Relaxed structures: P21/c CaTiSiO5(100) on P63/mmc BaAgSb(0001)

2 cells of CaTiSiO5(100) on 6 of BaAgSb(0001), with [010] along [01-10]; the film is strained by +3.6% and −3.6% in the plane and +0.5% along its normal. The learned potential PET-MAD placed the film on the substrate, for up to three pairs of terminations. DFT then relaxed up to 6 Å on each side of the interface, with the rest of the substrate held and the rest of the film rigid, and the same atoms of each slab alone.

The interface (30 Ag, 30 Ba, 32 Ca, 160 O, 30 Sb, 32 Si and 32 Ti atoms), relaxed in r2SCAN+rVV10:
346
Lattice="-7.2661 -4.1951 0 7.2661 -12.5853 0 0 0 61.44" pbc="T T F"
Ba 7.148 -12.65 6.721
Ba 4.726 -8.455 6.721
Ba 2.304 -4.26 6.721
Sb 0.002 -13.981 8.508
Ag 0.064 -11.15 8.548
Sb -2.42 -9.786 8.508
Ag -2.358 -6.955 8.548
Sb -4.843 -5.591 8.508
Ag -4.78 -2.76 8.548
Sb 2.432 -9.781 8.747
Sb 0.01 -5.586 8.747
Sb -2.412 -1.391 8.747
Ag 4.799 -11.213 8.788
Ag 2.377 -7.018 8.788
Ag -0.045 -2.823 8.788
Ba 2.393 -12.599 10.914
Ba -0.029 -8.404 10.914
Ba -2.451 -4.209 10.914
Ba 0.022 -16.766 10.968
Ba -2.4 -12.571 10.968
Ba -4.822 -8.376 10.968
Ag 0 -13.984 13.255
Sb 0 -11.187 13.255
Sb 4.844 -11.187 13.255
Ag -2.422 -9.789 13.255
Ag 2.422 -9.789 13.255
Sb -2.422 -6.992 13.255
Sb 2.422 -6.992 13.255
Ag -4.844 -5.593 13.255
Ag 0 -5.594 13.255
Sb -4.844 -2.797 13.255
Sb 0 -2.797 13.255
Ag -2.422 -1.398 13.255
Ba 2.422 -12.585 15.557
Ba 0 -8.39 15.557
Ba 4.844 -8.39 15.557
Ba -2.422 -4.195 15.557
Ba 2.422 -4.195 15.557
Ba 0 0 15.557
Sb 0 -13.984 17.859
Ag 0 -11.187 17.859
Ag 4.844 -11.187 17.859
Sb -2.422 -9.789 17.859
Sb 2.422 -9.789 17.859
Ag -2.422 -6.992 17.859
Ag 2.422 -6.992 17.859
Sb -4.844 -5.593 17.859
Sb 0 -5.594 17.859
Ag -4.844 -2.797 17.859
Ag 0 -2.797 17.859
Sb -2.422 -1.398 17.859
Ba 2.422 -12.585 20.161
Ba 0 -8.39 20.161
Ba 4.844 -8.39 20.161
Ba -2.422 -4.195 20.161
Ba 2.422 -4.195 20.161
Ba 0 0 20.161
Ag 0 -13.984 22.463
Sb 0 -11.187 22.463
Sb 4.844 -11.187 22.463
Ag -2.422 -9.789 22.463
Ag 2.422 -9.789 22.463
Sb -2.422 -6.992 22.463
Sb 2.422 -6.992 22.463
Ag -4.844 -5.593 22.463
Ag 0 -5.594 22.463
Sb -4.844 -2.797 22.463
Sb 0 -2.797 22.463
Ag -2.422 -1.398 22.463
Ba 2.45 -12.589 24.781
Ba 0.025 -8.399 24.754
Ba 4.83 -8.406 24.824
Ba -2.407 -4.178 24.781
Ba 2.414 -4.203 24.8
Ba 0.006 -0.019 24.855
Ag -0.008 -11.177 27.014
Sb -2.447 -9.803 27.027
Ag -2.403 -7.007 26.965
Sb 0.053 -5.628 27.034
Sb 0.012 -13.993 27.075
Sb 2.414 -9.745 27.14
Sb -4.817 -5.617 27.12
Ag -4.805 -2.818 27.107
Ag 4.899 -11.158 27.2
Ag 2.464 -6.978 27.227
Ag 0.087 -2.81 27.216
Sb -2.366 -1.429 27.224
Ba 2.414 -12.528 29.148
Ba -2.263 -4.461 29.332
Ba -0.292 -8.427 29.361
O -1.152 -6.56 31.191
O 0.122 -10.119 31.319
O -3.453 -3.994 31.484
O 2.817 -13.128 31.554
O -0.286 -4.157 32.033
O 1.222 -15.956 32.102
O 3.479 -10.524 32.061
O -2.437 -9.628 32.081
O -4.834 -8.345 32.239
O -0.208 -1.479 32.24
O -1.105 -14.674 32.279
O 3.496 -7.808 32.26
Si -0.357 -5.777 32.369
Si -0.999 -10.352 32.456
Si -4.644 -4.105 32.548
Si 3.398 -12.067 32.618
Ti 4.783 -9.195 32.638
Ca -2.885 -7.223 32.592
Ti 3.046 -5.987 32.607
Ti 1.055 -2.928 32.64
Ca 0.867 -13.585 32.675
Ti 6.76 -12.252 32.698
Ca 1.626 -9.062 32.677
O 1.112 -6.48 32.69
Ca -2.215 -2.48 32.657
O -1.122 -11.955 32.873
O -4.843 -5.679 33.011
O 4.829 -12.659 33.181
O -1.308 -5.881 33.704
O 2.253 -11.99 33.783
O -0.44 -9.512 33.751
O -4.157 -3.169 33.806
O -3.864 -10.081 34.449
O -0.074 -16.41 34.517
O 4.478 -9.486 34.468
O 0.828 -3.24 34.465
O 0.581 -13.861 34.999
O 1.94 -8.867 34.999
O -3.087 -7.579 34.968
O -1.701 -2.577 34.981
O 3.253 -13.772 35.64
Ti 1.902 -12.44 35.648
Si 3.295 -9.513 35.633
Ti 0.049 -9.326 35.614
Si -3.204 -9.078 35.601
Ti -1.754 -6.179 35.593
Ca -5.018 -5.934 35.637
O -3.094 -4.869 35.609
Si -0.357 -3.242 35.622
Ti -3.574 -3.022 35.641
Si 0.482 -15.35 35.66
Ca 5.164 -12.691 35.674
Ca -1.365 -12.232 35.673
O 0.533 -11.159 35.674
O -0.4 -7.513 35.659
Ca 1.474 -6.391 35.703
O 3.221 -11.031 36.217
O -1.843 -9.777 36.168
O -0.436 -4.766 36.189
O -5.437 -3.44 36.271
O -0.716 -15.31 36.746
O -4.357 -9.041 36.738
O 3.849 -8.475 36.742
O 0.203 -2.208 36.736
O 1.514 -12.883 37.541
O 0.65 -9.213 37.538
O -2.119 -6.59 37.541
O -2.983 -2.92 37.538
O 4.934 -12.947 38.044
O -1.037 -12.2 38.025
O 1.301 -6.654 38.044
O -4.67 -5.907 38.025
Ti 6.119 -11.479 38.647
Ca 2.841 -11.255 38.636
O 4.818 -10.257 38.646
Ti 4.371 -8.296 38.647
Ti 2.486 -5.186 38.647
Ca -0.792 -4.962 38.636
O 1.185 -3.965 38.646
Ti 0.738 -2.003 38.647
Si 0.331 -12.831 38.659
O -3.302 -10.757 38.661
Ca -1.423 -9.593 38.652
Si 1.171 -8.157 38.666
Si -3.303 -6.538 38.659
O -6.934 -4.465 38.661
Ca -5.056 -3.3 38.652
Si -2.462 -1.864 38.666
O 0.212 -14.345 39.266
O 2.546 -8.798 39.284
O -3.422 -8.053 39.266
O -1.087 -2.506 39.284
O 3.629 -14.394 39.792
O 0.852 -11.781 39.791
O -0.004 -8.101 39.792
O -2.781 -5.489 39.791
O -2.295 -12.489 40.531
O 5.835 -11.978 40.535
O -5.928 -6.196 40.531
O 2.202 -5.685 40.535
O 3.279 -11.273 41.036
O -0.354 -4.98 41.036
O -1.661 -9.927 41.057
O -5.294 -3.634 41.057
Ca -0.044 -14.631 41.663
O 1.869 -13.514 41.674
Si 4.653 -11.921 41.652
Ti 1.455 -11.751 41.67
Si -1.776 -11.441 41.665
O 1.003 -9.825 41.677
Ca 2.959 -8.791 41.68
Ti -0.323 -8.585 41.675
Ca -3.677 -8.338 41.663
O -1.764 -7.221 41.674
Si 1.02 -5.629 41.652
Ti -2.178 -5.459 41.67
Si -5.409 -5.148 41.665
O -2.63 -3.533 41.677
Ca -0.674 -2.498 41.68
Ti -3.956 -2.292 41.675
O 4.524 -13.426 42.275
O -0.403 -12.078 42.289
O 0.891 -7.133 42.275
O -4.036 -5.785 42.289
O -2.955 -11.39 42.788
O 5.171 -10.872 42.787
O -6.588 -5.097 42.788
O 1.538 -4.579 42.787
O 2.008 -11.565 43.562
O -0.761 -8.942 43.566
O -1.625 -5.272 43.562
O -4.394 -2.65 43.566
O 0.321 -14.552 44.05
O -3.312 -8.259 44.05
O 2.659 -9.006 44.069
O -0.974 -2.713 44.069
Si 1.688 -15.183 44.684
Ca 4.199 -13.607 44.66
O -1.944 -13.109 44.686
O 6.176 -12.609 44.671
Ca -0.065 -11.945 44.676
Ti 5.729 -10.648 44.671
Si 2.529 -10.509 44.691
Si -1.945 -8.89 44.684
Ti 3.844 -7.538 44.671
Ca 0.566 -7.314 44.66
O -5.577 -6.817 44.686
O 2.543 -6.317 44.671
Ca -3.699 -5.652 44.676
Ti 2.096 -4.355 44.671
Si -1.104 -4.216 44.691
Ti 0.211 -1.246 44.671
O 3.904 -11.15 45.309
O -2.064 -10.405 45.29
O 0.271 -4.858 45.309
O -5.697 -4.112 45.29
O 2.21 -14.133 45.815
O 1.354 -10.453 45.816
O -1.423 -7.841 45.815
O -2.279 -4.16 45.816
O -0.937 -14.841 46.556
O -4.57 -8.548 46.556
O 3.56 -8.037 46.559
O -0.073 -1.745 46.559
O 4.637 -13.625 47.061
O -0.303 -12.279 47.081
O 1.004 -7.332 47.061
O -3.936 -5.986 47.081
Ti 2.813 -14.103 47.695
Si -0.418 -13.793 47.69
O 2.361 -12.177 47.701
Ca 4.317 -11.143 47.704
Ti 1.035 -10.937 47.7
Ca -2.319 -10.69 47.687
O -0.406 -9.573 47.698
Si 2.378 -7.981 47.677
Ti -0.82 -7.811 47.695
Si -4.051 -7.5 47.69
O -1.272 -5.885 47.701
Ca 0.684 -4.85 47.704
Ti -2.598 -4.644 47.7
Ca -5.952 -4.397 47.687
O -4.039 -3.28 47.698
Si -1.255 -1.688 47.677
O 0.955 -14.43 48.313
O 2.249 -9.485 48.299
O -2.678 -8.137 48.313
O -1.384 -3.193 48.299
O -1.597 -13.742 48.812
O -5.23 -7.449 48.812
O 2.896 -6.931 48.812
O -0.737 -0.638 48.812
O 3.366 -13.917 49.587
O 0.597 -11.294 49.591
O -0.267 -7.624 49.587
O -3.036 -5.002 49.591
O -1.946 -10.627 50.05
O -5.579 -4.335 50.05
O 4.033 -11.375 50.062
O 0.4 -5.082 50.062
O -0.588 -15.454 50.699
Ca 1.256 -14.253 50.686
Si 3.955 -12.869 50.681
Si -0.612 -11.303 50.675
Ti 5.198 -9.906 50.733
Ca 1.924 -9.642 50.675
O -4.221 -9.161 50.699
O 3.897 -8.667 50.694
Ca -2.377 -7.961 50.686
Ti 3.47 -6.711 50.734
Si 0.322 -6.576 50.681
Si -4.245 -5.01 50.675
Ti 1.565 -3.613 50.733
Ca -1.709 -3.349 50.675
O 0.264 -2.374 50.694
Ti -0.164 -0.418 50.734
O 5.279 -13.544 51.344
O -0.683 -12.792 51.325
O 1.646 -7.251 51.344
O -4.316 -6.499 51.325
O 2.774 -12.807 51.829
O -0.089 -10.251 51.832
O -0.859 -6.515 51.829
O -3.722 -3.958 51.832
O -3.162 -10.838 52.531
O 4.825 -10.411 52.536
O -6.795 -4.545 52.531
O 1.192 -4.119 52.536
O 1.208 -14.552 53.126
O 2.218 -9.772 53.115
O -2.425 -8.259 53.126
O -1.415 -3.48 53.115
Ti 2.573 -13.187 53.62
Ti 0.356 -10.275 53.617
Ti -1.06 -6.895 53.62
Ti -3.277 -3.982 53.617
Si 0.903 -16.066 53.715
Si 3.68 -10.261 53.712
Si -2.73 -9.774 53.715
Si 0.047 -3.969 53.712
Ca 2.352 -7.44 53.949
Ca -1.281 -1.147 53.949
O 3.778 -14.519 54.043
Ca -0.883 -13.504 53.958
O 0.908 -11.984 54.04
O 0.145 -8.226 54.043
Ca -4.516 -7.211 53.958
O -2.725 -5.691 54.04
O 3.572 -11.79 54.311
O -1.352 -10.44 54.316
O -0.061 -5.497 54.311
O -4.985 -4.147 54.316
O -0.376 -15.896 54.652
O -4.009 -9.603 54.652
O 4.167 -9.07 54.652
O 0.534 -2.777 54.652

The strained slab of P21/c CaTiSiO5(100) alone (32 Ca, 160 O, 32 Si and 32 Ti atoms), relaxed in r2SCAN+rVV10:
256
Lattice="-7.2661 -4.1951 0 7.2661 -12.5853 0 0 0 36" pbc="T T F"
O 3.026 -13.336 6.525
O 0.304 -10.709 6.524
O -0.607 -7.043 6.525
O -3.329 -4.416 6.524
O 3.632 -10.626 6.85
O -2.349 -9.883 6.846
O 0 -4.333 6.849
O -5.982 -3.59 6.846
O -0.969 -14.624 7.14
O -4.602 -8.332 7.14
O 3.416 -7.897 7.138
O -0.217 -1.604 7.138
Ca 0.813 -13.096 7.217
Ca 1.203 -8.676 7.22
Ca -2.82 -6.803 7.216
Ca -2.43 -2.383 7.22
Si 3.521 -12.146 7.464
Ti 6.843 -12.13 7.543
Si -0.977 -10.544 7.46
Ti 4.615 -9.22 7.54
Si -0.112 -5.852 7.464
Ti 3.21 -5.837 7.543
Si -4.61 -4.251 7.46
Ti 0.983 -2.927 7.54
O 4.981 -12.637 8.062
O -1.279 -12.056 8.056
O 1.348 -6.345 8.062
O -4.912 -5.763 8.056
O 2.377 -11.987 8.64
O -0.549 -9.475 8.64
O -1.256 -5.694 8.64
O -4.182 -3.182 8.64
O 0.026 -16.356 9.332
O -3.607 -10.064 9.332
O 4.418 -9.618 9.331
O 0.785 -3.325 9.331
O 0.623 -13.811 9.834
O 1.911 -8.871 9.82
O -3.011 -7.518 9.834
O -1.722 -2.579 9.82
Ti 2.005 -12.5 10.445
Ti 0.086 -9.412 10.441
Ti -1.628 -6.207 10.445
Ti -3.546 -3.119 10.441
Si 0.536 -15.298 10.488
O 3.309 -13.738 10.477
Ca 5.296 -12.792 10.492
Ca -1.313 -12.396 10.483
O 0.507 -11.159 10.468
Si 3.242 -9.535 10.482
Si -3.097 -9.005 10.488
O -0.324 -7.446 10.477
Ca 1.663 -6.499 10.492
Ca -4.946 -6.103 10.483
O -3.126 -4.866 10.468
Si -0.391 -3.242 10.482
O 3.152 -11.022 11.119
O -1.763 -9.669 11.128
O -0.481 -4.73 11.119
O -5.396 -3.376 11.128
O -0.687 -15.292 11.561
O -4.32 -8.999 11.561
O 3.835 -8.469 11.559
O 0.202 -2.177 11.559
O 1.533 -12.871 12.368
O 0.669 -9.201 12.364
O -2.1 -6.579 12.368
O -2.964 -2.909 12.364
O 4.953 -12.935 12.87
O -1.018 -12.188 12.851
O 1.32 -6.643 12.87
O -4.651 -5.896 12.851
Si 0.35 -12.82 13.485
Ti 6.138 -11.468 13.473
Ca 2.861 -11.243 13.462
O -3.282 -10.746 13.487
O 4.837 -10.246 13.472
Ca -1.404 -9.581 13.478
Ti 4.391 -8.284 13.473
Si 1.19 -8.145 13.492
Si -3.283 -6.527 13.485
Ti 2.505 -5.175 13.473
Ca -0.772 -4.951 13.462
O -6.915 -4.453 13.487
O 1.204 -3.953 13.472
Ca -5.037 -3.288 13.478
Ti 0.758 -1.992 13.473
Si -2.443 -1.853 13.492
O 0.231 -14.334 14.092
O 2.566 -8.787 14.11
O -3.402 -8.041 14.092
O -1.067 -2.494 14.11
O 3.648 -14.382 14.618
O 0.871 -11.77 14.617
O 0.015 -8.09 14.618
O -2.762 -5.477 14.617
O -2.275 -12.478 15.357
O 5.855 -11.967 15.361
O -5.909 -6.185 15.357
O 2.222 -5.674 15.361
O 3.298 -11.261 15.862
O -1.642 -9.915 15.883
O -0.335 -4.969 15.862
O -5.275 -3.623 15.883
Ca -0.025 -14.619 16.489
O 1.888 -13.502 16.5
Si 4.673 -11.91 16.478
Ti 1.474 -11.74 16.497
Si -1.757 -11.43 16.491
O 1.022 -9.814 16.503
Ca 2.978 -8.779 16.506
Ti -0.304 -8.573 16.501
Ca -3.658 -8.327 16.489
O -1.745 -7.21 16.5
Si 1.04 -5.617 16.478
Ti -2.159 -5.447 16.497
Si -5.39 -5.137 16.491
O -2.611 -3.521 16.503
Ca -0.655 -2.487 16.506
Ti -3.937 -2.281 16.501
O 4.544 -13.415 17.101
O -0.384 -12.066 17.115
O 0.911 -7.122 17.101
O -4.017 -5.774 17.115
O -2.935 -11.378 17.614
O 5.19 -10.86 17.613
O -6.569 -5.086 17.614
O 1.557 -4.568 17.613
O 2.027 -11.553 18.389
O -0.742 -8.931 18.392
O -1.606 -5.261 18.389
O -4.375 -2.638 18.392
O 0.34 -14.54 18.876
O 2.678 -8.995 18.895
O -3.293 -8.248 18.876
O -0.955 -2.702 18.895
Si 1.708 -15.171 19.51
Ca 4.219 -13.595 19.487
O -1.924 -13.098 19.512
O 6.195 -12.598 19.497
Ca -0.046 -11.933 19.502
Ti 5.749 -10.636 19.497
Si 2.548 -10.497 19.517
Si -1.925 -8.879 19.51
Ti 3.863 -7.527 19.497
Ca 0.586 -7.303 19.487
O -5.557 -6.805 19.512
O 2.562 -6.305 19.497
Ca -3.679 -5.641 19.502
Ti 2.115 -4.344 19.497
Si -1.085 -4.205 19.517
Ti 0.23 -1.234 19.497
O 3.923 -11.139 20.135
O -2.044 -10.393 20.116
O 0.29 -4.846 20.135
O -5.677 -4.101 20.116
O 2.229 -14.122 20.641
O 1.373 -10.442 20.642
O -1.404 -7.829 20.641
O -2.26 -4.149 20.642
O -0.918 -14.83 21.382
O -4.551 -8.537 21.382
O 3.579 -8.026 21.385
O -0.054 -1.733 21.385
O 4.656 -13.613 21.887
O -0.284 -12.267 21.907
O 1.023 -7.321 21.887
O -3.917 -5.974 21.907
Ti 2.832 -14.092 22.521
Si -0.399 -13.782 22.515
O 2.38 -12.166 22.527
Ca 4.336 -11.131 22.53
Ti 1.054 -10.925 22.526
Ca -2.3 -10.679 22.513
O -0.387 -9.561 22.524
Si 2.397 -7.969 22.503
Ti -0.801 -7.799 22.521
Si -4.032 -7.489 22.515
O -1.253 -5.873 22.527
Ca 0.703 -4.839 22.53
Ti -2.579 -4.633 22.526
Ca -5.933 -4.386 22.513
O -4.02 -3.269 22.524
Si -1.236 -1.677 22.503
O 0.974 -14.418 23.139
O 2.268 -9.474 23.125
O -2.659 -8.126 23.139
O -1.365 -3.181 23.125
O -1.578 -13.73 23.638
O -5.211 -7.438 23.638
O 2.915 -6.919 23.638
O -0.718 -0.627 23.638
O 3.385 -13.905 24.413
O 0.616 -11.283 24.417
O -0.248 -7.613 24.413
O -3.017 -4.99 24.417
O 4.053 -11.364 24.888
O -1.927 -10.616 24.876
O 0.42 -5.071 24.888
O -5.56 -4.323 24.876
O -0.569 -15.442 25.525
Ca 1.275 -14.242 25.512
Si 3.974 -12.857 25.507
Si -0.593 -11.291 25.501
Ca 1.944 -9.63 25.501
O -4.202 -9.15 25.525
O 3.917 -8.655 25.52
Ca -2.358 -7.949 25.512
Si 0.341 -6.565 25.507
Si -4.226 -4.998 25.501
Ca -1.69 -3.338 25.501
O 0.284 -2.363 25.52
Ti 5.217 -9.894 25.559
Ti 3.489 -6.699 25.56
Ti 1.584 -3.601 25.559
Ti -0.144 -0.407 25.56
O 5.298 -13.532 26.17
O -0.664 -12.78 26.151
O 1.665 -7.24 26.17
O -4.297 -6.488 26.151
O 2.793 -12.796 26.655
O -0.069 -10.24 26.658
O -0.84 -6.503 26.655
O -3.703 -3.947 26.658
O -3.143 -10.826 27.357
O 4.845 -10.4 27.362
O -6.776 -4.534 27.357
O 1.212 -4.107 27.362
O 2.237 -9.761 27.942
O -1.396 -3.468 27.942
O 1.227 -14.54 27.952
O -2.406 -8.248 27.952
Ti 2.593 -13.176 28.446
Ti 0.375 -10.263 28.444
Ti -1.04 -6.883 28.446
Ti -3.258 -3.97 28.444
Si 0.922 -16.055 28.541
Si 3.7 -10.25 28.538
Si -2.711 -9.762 28.541
Si 0.067 -3.957 28.538
Ca -0.863 -13.492 28.784
Ca 2.371 -7.428 28.775
Ca -4.496 -7.2 28.784
Ca -1.262 -1.136 28.775
O 3.798 -14.508 28.869
O 0.927 -11.972 28.866
O 0.165 -8.215 28.869
O -2.706 -5.68 28.866
O 3.591 -11.778 29.136
O -1.332 -10.428 29.142
O -0.042 -5.486 29.136
O -4.966 -4.136 29.142
O -0.356 -15.884 29.478
O -3.989 -9.592 29.478
O 4.187 -9.058 29.478
O 0.554 -2.766 29.478
